Relaxed structures from a DFT study of S on Al's site at the 1/2⟨110⟩ edge dislocation in Al (Fm-3m)

They can include metastable forms and reference structures, such as a clean host or a free molecule. Learned potentials proposed many of the starting structures, and made any amorphous part.

The defect in the dipole's cell (Al743S), relaxed in PBEsol with the first 504 atoms held:
744
Lattice="44.2214 0 0 0.0733 27.8419 2.4589 0 0 9.8355" pbc="T T T"
Al 5.705 1.381 0.748
Al 17.616 1.38 0.744
Al 8.663 1.494 0.717
Al 11.652 1.538 0.703
Al 14.649 1.497 0.713
Al 35.269 0.74 0.849
Al 29.39 0.795 0.841
Al 38.201 0.826 0.834
Al 26.454 0.918 0.82
Al 41.128 0.952 0.814
Al 23.516 1.069 0.798
Al 44.054 1.094 0.795
Al 2.763 1.239 0.775
Al 20.571 1.227 0.774
Al 29.549 7.71 0.784
Al 26.724 7.805 0.781
Al 23.913 7.932 0.781
Al 2.254 8.104 0.787
Al 21.132 8.079 0.795
Al 18.395 8.247 0.841
Al 4.997 8.258 0.827
Al 32.329 0.727 0.852
Al 7.69 8.405 0.917
Al 15.707 8.394 0.939
Al 10.361 8.413 1.019
Al 13.035 8.398 1.031
Al 7.086 3.719 1.524
Al 16.238 3.718 1.517
Al 10.112 3.793 1.476
Al 13.195 3.79 1.47
Al 33.798 3.027 1.644
Al 27.994 3.139 1.628
Al 30.898 3.052 1.641
Al 36.697 3.073 1.636
Al 39.597 3.172 1.621
Al 25.085 3.265 1.61
Al 42.499 3.298 1.605
Al 1.188 3.435 1.587
Al 22.164 3.411 1.589
Al 4.118 3.578 1.564
Al 19.221 3.568 1.561
Al 25.406 10.202 1.598
Al 22.637 10.352 1.61
Al 3.505 10.539 1.625
Al 19.889 10.521 1.634
Al 22.864 17.443 1.628
Al 20.097 17.596 1.641
Al 6.101 17.719 1.649
Al 17.312 17.719 1.646
Al 8.904 17.8 1.65
Al 11.71 17.828 1.65
Al 14.514 17.8 1.649
Al 6.241 10.697 1.658
Al 17.155 10.689 1.668
Al 8.977 10.79 1.696
Al 11.7 10.8 1.716
Al 14.421 10.78 1.704
Al 11.655 6.036 2.095
Al 8.524 6.027 2.199
Al 14.783 6.018 2.173
Al 5.454 5.922 2.335
Al 17.883 5.912 2.322
Al 32.364 5.342 2.441
Al 29.497 5.393 2.436
Al 35.23 5.352 2.439
Al 38.097 5.42 2.431
Al 26.625 5.492 2.425
Al 40.967 5.527 2.42
Al 23.745 5.62 2.411
Al 43.842 5.652 2.407
Al 2.512 5.784 2.388
Al 20.845 5.761 2.386
Al 24.095 12.63 2.425
Al 21.346 12.799 2.448
Al 24.37 19.717 2.442
Al 1.468 26.739 2.443
Al 22.008 26.727 2.445
Al 4.394 26.88 2.424
Al 19.069 26.879 2.423
Al 7.321 27.003 2.404
Al 16.133 27.007 2.401
Al 4.802 12.976 2.467
Al 18.598 12.964 2.473
Al 7.563 13.094 2.491
Al 10.326 13.146 2.512
Al 13.083 13.143 2.515
Al 15.841 13.085 2.497
Al 21.592 19.866 2.459
Al 4.633 19.992 2.464
Al 18.784 19.995 2.46
Al 7.463 20.091 2.46
Al 10.297 20.148 2.455
Al 13.13 20.15 2.454
Al 15.961 20.096 2.456
Al 27.911 26.417 2.5
Al 24.955 26.569 2.469
Al 42.76 26.595 2.463
Al 22.045 1.147 3.245
Al 1.297 1.166 3.244
Al 4.233 1.311 3.221
Al 19.095 1.305 3.219
Al 7.181 1.444 3.191
Al 16.135 1.446 3.186
Al 10.153 1.526 3.166
Al 13.155 1.528 3.164
Al 28.135 7.753 3.241
Al 25.316 7.866 3.239
Al 0.865 8.034 3.237
Al 22.517 8.003 3.244
Al 25.527 14.91 3.235
Al 33.799 0.723 3.311
Al 30.859 0.752 3.307
Al 36.736 0.776 3.302
Al 27.922 0.852 3.29
Al 39.665 0.886 3.283
Al 24.986 0.992 3.268
Al 42.591 1.023 3.263
Al 3.632 8.179 3.261
Al 19.757 8.16 3.271
Al 6.349 8.34 3.325
Al 17.047 8.333 3.343
Al 22.78 15.08 3.26
Al 20.027 15.244 3.281
Al 6.145 15.385 3.292
Al 17.263 15.379 3.293
Al 8.927 15.467 3.3
Al 11.709 15.494 3.305
Al 14.488 15.464 3.302
Al 26.151 21.96 3.344
Al 23.22 22.108 3.301
Al 3.112 22.243 3.283
Al 20.329 22.245 3.282
Al 5.983 22.359 3.272
Al 8.851 22.444 3.263
Al 14.583 22.448 3.261
Al 17.453 22.364 3.269
Al 11.717 22.477 3.258
Al 9.027 8.428 3.433
Al 11.697 8.394 3.499
Al 14.37 8.41 3.452
Al 11.652 3.796 3.923
Al 2.65 3.506 4.036
Al 20.697 3.488 4.035
Al 17.735 3.647 4
Al 5.596 3.651 4.005
Al 8.59 3.769 3.958
Al 14.726 3.768 3.95
Al 32.348 3.03 4.102
Al 35.247 3.042 4.1
Al 29.447 3.089 4.094
Al 38.147 3.118 4.088
Al 26.541 3.199 4.078
Al 41.047 3.233 4.072
Al 23.627 3.337 4.059
Al 43.952 3.366 4.055
Al 26.798 10.138 4.054
Al 24.019 10.274 4.062
Al 21.261 10.434 4.079
Al 4.874 10.62 4.099
Al 18.521 10.609 4.109
Al 15.787 10.747 4.146
Al 7.609 10.757 4.136
Al 24.239 17.359 4.075
Al 21.483 17.522 4.095
Al 4.702 17.663 4.107
Al 18.706 17.662 4.103
Al 7.502 17.765 4.108
Al 10.307 17.821 4.109
Al 13.113 17.821 4.108
Al 15.914 17.766 4.107
Al 24.828 24.307 4.126
Al 1.567 24.467 4.101
Al 21.895 24.46 4.102
Al 4.472 24.598 4.084
Al 18.979 24.6 4.082
Al 7.372 24.71 4.068
Al 16.072 24.715 4.065
Al 10.271 24.779 4.057
Al 13.17 24.782 4.056
Al 10.341 10.801 4.169
Al 13.059 10.794 4.173
Al 27.795 24.149 4.164
Al 10.096 6.039 4.586
Al 13.213 6.032 4.57
Al 6.968 5.985 4.738
Al 16.353 5.978 4.715
Al 19.376 5.836 4.822
Al 3.973 5.853 4.828
Al 11.724 27.094 4.846
Al 33.797 5.339 4.899
Al 28.062 5.438 4.89
Al 30.931 5.361 4.898
Al 36.663 5.38 4.894
Al 39.532 5.47 4.885
Al 25.187 5.554 4.878
Al 42.403 5.588 4.873
Al 1.063 5.718 4.858
Al 22.299 5.689 4.859
Al 25.473 12.552 4.875
Al 22.72 12.714 4.894
Al 3.424 12.899 4.914
Al 19.973 12.884 4.919
Al 6.181 13.042 4.938
Al 17.221 13.032 4.944
Al 25.742 19.634 4.881
Al 22.986 19.793 4.912
Al 20.191 19.933 4.919
Al 6.047 20.046 4.921
Al 17.374 20.05 4.917
Al 8.88 20.126 4.916
Al 14.546 20.129 4.914
Al 11.713 20.156 4.913
Al 26.432 26.49 4.943
Al 23.481 26.648 4.915
Al 44.226 26.667 4.911
Al 2.931 26.811 4.892
Al 20.538 26.804 4.893
Al 5.857 26.946 4.872
Al 17.601 26.947 4.871
Al 8.787 27.05 4.854
Al 14.664 27.054 4.852
Al 8.945 13.128 4.961
Al 14.462 13.121 4.967
Al 11.705 13.151 4.976
Al 29.393 26.355 4.975
Al 8.663 1.494 5.635
Al 11.652 1.538 5.621
Al 14.649 1.497 5.631
Al 26.454 0.919 5.738
Al 41.128 0.952 5.732
Al 23.516 1.069 5.716
Al 44.054 1.094 5.713
Al 2.763 1.239 5.692
Al 20.571 1.227 5.692
Al 5.705 1.381 5.666
Al 17.616 1.38 5.662
Al 29.549 7.71 5.702
Al 26.724 7.805 5.698
Al 23.913 7.932 5.698
Al 2.254 8.104 5.704
Al 21.132 8.079 5.712
Al 4.997 8.258 5.745
Al 24.154 14.994 5.707
Al 21.405 15.164 5.73
Al 4.758 15.325 5.746
Al 18.647 15.317 5.747
Al 21.772 22.178 5.749
Al 4.548 22.304 5.736
Al 18.89 22.308 5.734
Al 7.418 22.407 5.726
Al 16.018 22.412 5.723
Al 10.284 22.468 5.719
Al 13.15 22.47 5.718
Al 32.329 0.727 5.77
Al 35.269 0.74 5.767
Al 29.39 0.795 5.759
Al 38.201 0.826 5.752
Al 18.395 8.247 5.759
Al 7.69 8.405 5.835
Al 7.536 15.433 5.756
Al 15.876 15.428 5.757
Al 10.318 15.488 5.762
Al 13.099 15.486 5.763
Al 24.678 22.036 5.776
Al 10.361 8.413 5.937
Al 13.035 8.397 5.948
Al 15.707 8.394 5.856
Al 7.086 3.719 6.442
Al 16.238 3.718 6.435
Al 10.112 3.792 6.393
Al 13.195 3.789 6.388
Al 27.994 3.139 6.546
Al 39.597 3.172 6.539
Al 25.085 3.265 6.528
Al 42.499 3.298 6.522
Al 1.188 3.435 6.505
Al 22.164 3.411 6.507
Al 4.118 3.578 6.481
Al 19.221 3.568 6.479
Al 25.406 10.202 6.516
Al 22.637 10.352 6.528
Al 3.505 10.539 6.543
Al 22.864 17.443 6.545
Al 20.435 24.532 6.55
Al 5.922 24.658 6.534
Al 17.525 24.662 6.532
Al 8.822 24.752 6.52
Al 11.72 24.79 6.514
Al 14.621 24.756 6.518
Al 33.798 3.027 6.561
Al 30.898 3.052 6.558
Al 36.697 3.073 6.554
Al 19.889 10.521 6.552
Al 6.241 10.697 6.576
Al 17.155 10.689 6.586
Al 8.977 10.79 6.614
Al 11.7 10.8 6.634
Al 14.421 10.78 6.622
Al 20.097 17.596 6.559
Al 6.101 17.719 6.567
Al 17.312 17.719 6.564
Al 8.904 17.8 6.567
Al 11.71 17.828 6.567
Al 14.514 17.8 6.566
Al 26.307 24.227 6.601
Al 23.359 24.385 6.572
Al 3.02 24.534 6.551
Al 11.655 6.036 7.013
Al 8.525 6.027 7.116
Al 14.782 6.018 7.09
Al 17.883 5.912 7.24
Al 38.097 5.42 7.349
Al 26.625 5.492 7.343
Al 40.967 5.527 7.338
Al 23.745 5.62 7.328
Al 43.842 5.652 7.325
Al 2.512 5.784 7.306
Al 20.845 5.761 7.304
Al 5.454 5.922 7.253
Al 24.095 12.63 7.343
Al 4.394 26.88 7.342
Al 19.069 26.879 7.341
Al 7.321 27.003 7.321
Al 16.133 27.007 7.319
Al 10.255 27.081 7.307
Al 13.195 27.084 7.307
Al 32.364 5.342 7.358
Al 29.497 5.393 7.354
Al 35.23 5.352 7.356
Al 21.346 12.799 7.365
Al 4.802 12.976 7.385
Al 18.598 12.964 7.391
Al 7.563 13.094 7.408
Al 10.326 13.146 7.43
Al 13.083 13.143 7.433
Al 15.841 13.085 7.415
Al 24.37 19.717 7.36
Al 21.592 19.866 7.376
Al 4.633 19.992 7.382
Al 18.784 19.995 7.377
Al 7.463 20.091 7.377
Al 10.297 20.148 7.373
Al 13.13 20.15 7.372
Al 15.961 20.096 7.374
Al 27.911 26.417 7.418
Al 24.955 26.569 7.387
Al 42.76 26.595 7.38
Al 1.468 26.739 7.361
Al 22.008 26.727 7.363
Al 4.233 1.311 8.139
Al 19.095 1.305 8.136
Al 7.181 1.444 8.108
Al 16.135 1.446 8.104
Al 10.153 1.526 8.083
Al 13.154 1.528 8.081
Al 33.799 0.723 8.229
Al 30.859 0.752 8.224
Al 36.736 0.776 8.219
Al 27.922 0.852 8.207
Al 39.665 0.886 8.2
Al 24.986 0.992 8.185
Al 42.591 1.023 8.18
Al 22.045 1.147 8.163
Al 1.297 1.166 8.161
Al 28.135 7.753 8.158
Al 25.316 7.866 8.156
Al 0.865 8.034 8.155
Al 22.518 8.003 8.161
Al 3.632 8.179 8.178
Al 19.757 8.159 8.188
Al 6.349 8.34 8.242
Al 25.527 14.91 8.153
Al 22.78 15.08 8.178
Al 20.027 15.244 8.198
Al 6.145 15.385 8.21
Al 17.263 15.379 8.211
Al 8.927 15.467 8.218
Al 11.709 15.494 8.223
Al 14.488 15.464 8.22
Al 23.22 22.108 8.219
Al 3.112 22.243 8.201
Al 20.329 22.245 8.2
Al 5.983 22.359 8.19
Al 8.851 22.444 8.18
Al 14.583 22.448 8.178
Al 17.453 22.364 8.187
Al 11.717 22.477 8.176
Al 17.047 8.334 8.26
Al 26.151 21.96 8.262
Al 9.026 8.428 8.35
Al 11.697 8.394 8.416
Al 14.37 8.41 8.369
Al 11.652 3.796 8.841
Al 17.735 3.647 8.917
Al 5.597 3.651 8.922
Al 8.59 3.769 8.875
Al 14.726 3.768 8.867
Al 32.348 3.03 9.02
Al 35.247 3.042 9.017
Al 29.447 3.089 9.011
Al 38.147 3.118 9.005
Al 26.541 3.199 8.996
Al 41.047 3.233 8.989
Al 23.627 3.337 8.976
Al 43.952 3.366 8.972
Al 2.649 3.506 8.953
Al 20.697 3.488 8.953
Al 26.798 10.138 8.971
Al 24.019 10.274 8.979
Al 21.261 10.434 8.996
Al 4.874 10.62 9.017
Al 18.522 10.609 9.026
Al 24.239 17.359 8.993
Al 21.483 17.522 9.012
Al 4.702 17.663 9.024
Al 18.706 17.662 9.021
Al 7.502 17.765 9.025
Al 10.307 17.821 9.026
Al 13.113 17.821 9.025
Al 15.914 17.766 9.024
Al 24.828 24.307 9.044
Al 1.567 24.467 9.018
Al 21.895 24.46 9.019
Al 4.472 24.598 9.001
Al 18.979 24.6 8.999
Al 7.372 24.71 8.985
Al 16.072 24.715 8.983
Al 10.271 24.779 8.975
Al 13.17 24.782 8.974
Al 15.787 10.747 9.063
Al 7.609 10.757 9.053
Al 10.341 10.801 9.086
Al 13.059 10.794 9.09
Al 27.795 24.149 9.081
Al 10.095 6.039 9.503
Al 13.213 6.032 9.488
Al 16.352 5.978 9.631
Al 19.376 5.836 9.739
Al 3.973 5.853 9.745
Al 6.968 5.985 9.654
Al 33.797 5.339 9.816
Al 28.062 5.438 9.807
Al 30.931 5.361 9.815
Al 36.663 5.38 9.811
Al 39.532 5.47 9.802
Al 25.187 5.554 9.795
Al 42.403 5.588 9.79
Al 1.063 5.718 9.775
Al 22.299 5.689 9.777
Al 25.473 12.552 9.792
Al 22.72 12.714 9.812
Al 3.424 12.899 9.832
Al 19.973 12.884 9.837
Al 25.742 19.634 9.798
Al 22.986 19.793 9.829
Al 20.191 19.933 9.836
Al 6.047 20.046 9.838
Al 17.374 20.05 9.834
Al 8.88 20.126 9.833
Al 14.546 20.129 9.831
Al 11.713 20.156 9.83
Al 23.481 26.648 9.833
Al 44.226 26.667 9.828
Al 2.931 26.811 9.81
Al 20.538 26.804 9.81
Al 5.857 26.946 9.79
Al 17.601 26.948 9.788
Al 8.787 27.05 9.771
Al 11.724 27.094 9.764
Al 14.664 27.054 9.77
Al 6.181 13.042 9.855
Al 17.221 13.032 9.861
Al 8.945 13.128 9.878
Al 14.462 13.122 9.884
Al 11.705 13.151 9.893
Al 29.393 26.355 9.893
Al 26.432 26.49 9.86
Al 24.154 14.994 10.624
Al 21.405 15.164 10.648
Al 7.418 22.407 10.643
Al 16.018 22.412 10.64
Al 10.284 22.468 10.636
Al 13.15 22.47 10.635
Al 4.758 15.325 10.664
Al 18.647 15.317 10.664
Al 7.536 15.433 10.673
Al 15.876 15.428 10.674
Al 10.318 15.488 10.68
Al 13.099 15.486 10.681
Al 24.677 22.036 10.693
Al 21.772 22.178 10.667
Al 4.548 22.304 10.654
Al 18.89 22.308 10.651
Al 17.525 24.662 11.449
Al 8.822 24.751 11.437
Al 11.72 24.79 11.431
Al 14.621 24.756 11.435
Al 26.307 24.227 11.519
Al 23.359 24.385 11.489
Al 3.02 24.534 11.468
Al 20.435 24.532 11.468
Al 5.922 24.658 11.452
Al 10.255 27.081 12.225
Al 13.195 27.084 12.224
Al 32.38 7.659 0.787
Al 35.211 7.667 0.784
Al 38.048 7.728 0.78
Al 40.876 7.835 0.776
Al 43.689 7.967 0.776
Al 31.107 17.03 1.525
Al 33.845 16.999 1.512
Al 30.991 10.008 1.592
Al 33.793 9.985 1.591
Al 36.601 10.004 1.598
Al 28.194 10.084 1.593
Al 39.406 10.099 1.599
Al 42.196 10.234 1.595
Al 0.75 10.381 1.607
Al 28.351 17.11 1.564
Al 39.342 17.176 1.622
Al 25.613 17.273 1.602
Al 42.037 17.308 1.629
Al 0.544 17.456 1.641
Al 3.311 17.598 1.646
Al 32.463 19.423 2.198
Al 35.144 19.352 2.216
Al 29.793 19.407 2.28
Al 37.799 19.469 2.31
Al 32.402 12.325 2.396
Al 35.18 12.309 2.403
Al 29.623 12.375 2.401
Al 37.963 12.366 2.415
Al 26.854 12.483 2.409
Al 40.739 12.508 2.415
Al 43.506 12.659 2.429
Al 2.044 12.818 2.446
Al 27.103 19.546 2.388
Al 40.508 19.591 2.418
Al 43.258 19.737 2.46
Al 1.821 19.867 2.466
Al 30.88 26.307 2.528
Al 33.875 26.283 2.537
Al 36.861 26.335 2.519
Al 39.822 26.457 2.49
Al 30.962 7.678 3.244
Al 33.797 7.659 3.246
Al 36.63 7.695 3.245
Al 39.463 7.78 3.239
Al 42.286 7.899 3.235
Al 31.041 14.684 3.187
Al 33.809 14.666 3.176
Al 36.552 14.66 3.236
Al 28.28 14.767 3.209
Al 39.315 14.784 3.232
Al 42.073 14.939 3.25
Al 0.609 15.098 3.27
Al 3.371 15.254 3.282
Al 41.552 21.987 3.327
Al 0.236 22.118 3.299
Al 38.564 21.856 3.406
Al 29.194 21.821 3.458
Al 35.44 21.769 3.543
Al 32.324 21.784 3.591
Al 32.442 17.017 3.972
Al 35.171 17.01 3.951
Al 29.717 17.056 3.998
Al 37.89 17.058 4.035
Al 26.978 17.185 4.042
Al 29.589 10.038 4.052
Al 32.39 9.987 4.052
Al 35.199 9.996 4.056
Al 38.003 10.055 4.06
Al 40.802 10.168 4.054
Al 43.586 10.306 4.059
Al 2.129 10.458 4.073
Al 40.639 17.223 4.068
Al 43.381 17.379 4.099
Al 1.92 17.529 4.104
Al 39.93 24.187 4.15
Al 42.871 24.329 4.12
Al 30.813 24.038 4.214
Al 33.888 24.021 4.23
Al 36.934 24.058 4.189
Al 31.123 19.409 4.69
Al 33.798 19.422 4.651
Al 36.475 19.383 4.696
Al 28.448 19.461 4.799
Al 39.152 19.506 4.829
Al 31.013 12.344 4.856
Al 33.792 12.317 4.855
Al 28.238 12.422 4.864
Al 36.575 12.352 4.865
Al 39.354 12.444 4.873
Al 42.126 12.581 4.879
Al 0.667 12.738 4.894
Al 41.877 19.661 4.9
Al 0.424 19.801 4.925
Al 3.225 19.932 4.925
Al 41.291 26.523 4.934
Al 32.375 26.284 4.994
Al 35.374 26.299 4.987
Al 38.342 26.388 4.961
Al 32.417 14.668 5.635
Al 32.381 7.662 5.705
Al 35.213 7.668 5.704
Al 38.047 7.731 5.7
Al 40.876 7.839 5.695
Al 43.689 7.967 5.693
Al 29.658 14.719 5.656
Al 35.171 14.667 5.664
Al 37.94 14.726 5.701
Al 26.903 14.834 5.681
Al 40.698 14.858 5.698
Al 43.453 15.016 5.721
Al 1.992 15.176 5.734
Al 1.676 22.18 5.749
Al 27.653 21.883 5.848
Al 40.065 21.914 5.818
Al 43.008 22.05 5.769
Al 37.002 21.808 5.927
Al 30.772 21.791 6.005
Al 33.895 21.785 6.05
Al 31.083 17.031 6.442
Al 33.803 17.019 6.421
Al 30.989 10.007 6.51
Al 33.797 9.985 6.509
Al 36.601 10.014 6.514
Al 28.191 10.082 6.511
Al 39.405 10.107 6.513
Al 42.195 10.238 6.515
Al 0.748 10.381 6.524
Al 36.514 17.045 6.456
Al 28.347 17.11 6.483
Al 39.265 17.144 6.475
Al 25.611 17.273 6.519
Al 42 17.297 6.544
Al 0.535 17.452 6.559
Al 3.308 17.599 6.565
Al 29.296 24.081 6.646
Al 38.436 24.116 6.623
Al 41.404 24.256 6.591
Al 0.112 24.398 6.567
Al 32.347 24.023 6.692
Al 35.421 24.04 6.673
Al 32.458 19.413 7.115
Al 35.132 19.422 7.118
Al 29.785 19.41 7.2
Al 37.803 19.449 7.218
Al 32.403 12.322 7.315
Al 35.186 12.326 7.315
Al 29.625 12.374 7.318
Al 37.964 12.39 7.327
Al 26.855 12.482 7.328
Al 40.741 12.511 7.335
Al 43.509 12.66 7.346
Al 27.102 19.546 7.306
Al 40.502 19.579 7.331
Al 2.047 12.818 7.363
Al 43.251 19.73 7.376
Al 1.819 19.866 7.384
Al 30.879 26.308 7.448
Al 36.864 26.336 7.433
Al 39.818 26.45 7.403
Al 33.877 26.281 7.453
Al 31.031 14.682 8.098
Al 33.783 14.66 8.091
Al 36.551 14.694 8.139
Al 28.278 14.77 8.128
Al 30.964 7.68 8.162
Al 33.796 7.654 8.164
Al 36.63 7.692 8.159
Al 39.463 7.778 8.155
Al 42.286 7.899 8.151
Al 39.301 14.807 8.168
Al 42.059 14.94 8.176
Al 0.606 15.096 8.185
Al 3.371 15.254 8.2
Al 41.547 21.982 8.242
Al 0.232 22.115 8.215
Al 38.549 21.854 8.325
Al 29.197 21.822 8.381
Al 32.339 21.776 8.507
Al 35.444 21.796 8.467
Al 32.43 17.013 8.889
Al 35.139 17.017 8.888
Al 29.712 17.058 8.925
Al 37.889 17.13 8.86
Al 29.59 10.038 8.968
Al 32.392 9.986 8.967
Al 35.195 9.99 8.969
Al 38.003 10.046 8.969
Al 40.805 10.162 8.97
Al 43.586 10.308 8.977
Al 2.129 10.458 8.991
Al 26.976 17.185 8.96
Al 40.612 17.22 8.995
Al 43.37 17.376 9.008
Al 1.917 17.529 9.02
Al 42.873 24.328 9.037
Al 30.813 24.037 9.132
Al 36.938 24.071 9.105
Al 39.926 24.184 9.06
Al 33.887 24.02 9.152
Al 31.126 19.407 9.606
Al 33.806 19.396 9.571
Al 36.464 19.472 9.625
Al 28.448 19.464 9.717
Al 39.151 19.507 9.745
Al 31.016 12.343 9.773
Al 33.793 12.319 9.774
Al 36.571 12.327 9.778
Al 28.24 12.426 9.78
Al 39.361 12.417 9.784
Al 42.127 12.582 9.799
Al 0.669 12.736 9.813
Al 41.872 19.659 9.821
Al 0.423 19.799 9.84
Al 3.225 19.932 9.843
Al 32.375 26.283 9.913
Al 35.374 26.298 9.906
Al 38.344 26.389 9.879
Al 41.292 26.523 9.85
Al 35.151 14.645 10.56
Al 29.66 14.723 10.576
Al 32.405 14.663 10.556
Al 37.926 14.651 10.605
Al 26.901 14.835 10.599
Al 40.675 14.869 10.625
Al 43.448 15.015 10.635
Al 1.989 15.176 10.652
Al 40.073 21.915 10.729
Al 43.007 22.051 10.685
Al 1.676 22.18 10.666
Al 27.65 21.885 10.766
Al 30.772 21.791 10.918
Al 37.02 21.853 10.853
Al 33.893 21.76 10.972
S 37 16.878 11.111
Al 38.452 24.129 11.546
Al 41.405 24.258 11.506
Al 0.112 24.399 11.486
Al 32.35 24.019 11.606
Al 35.409 24.038 11.596
Al 29.293 24.082 11.564
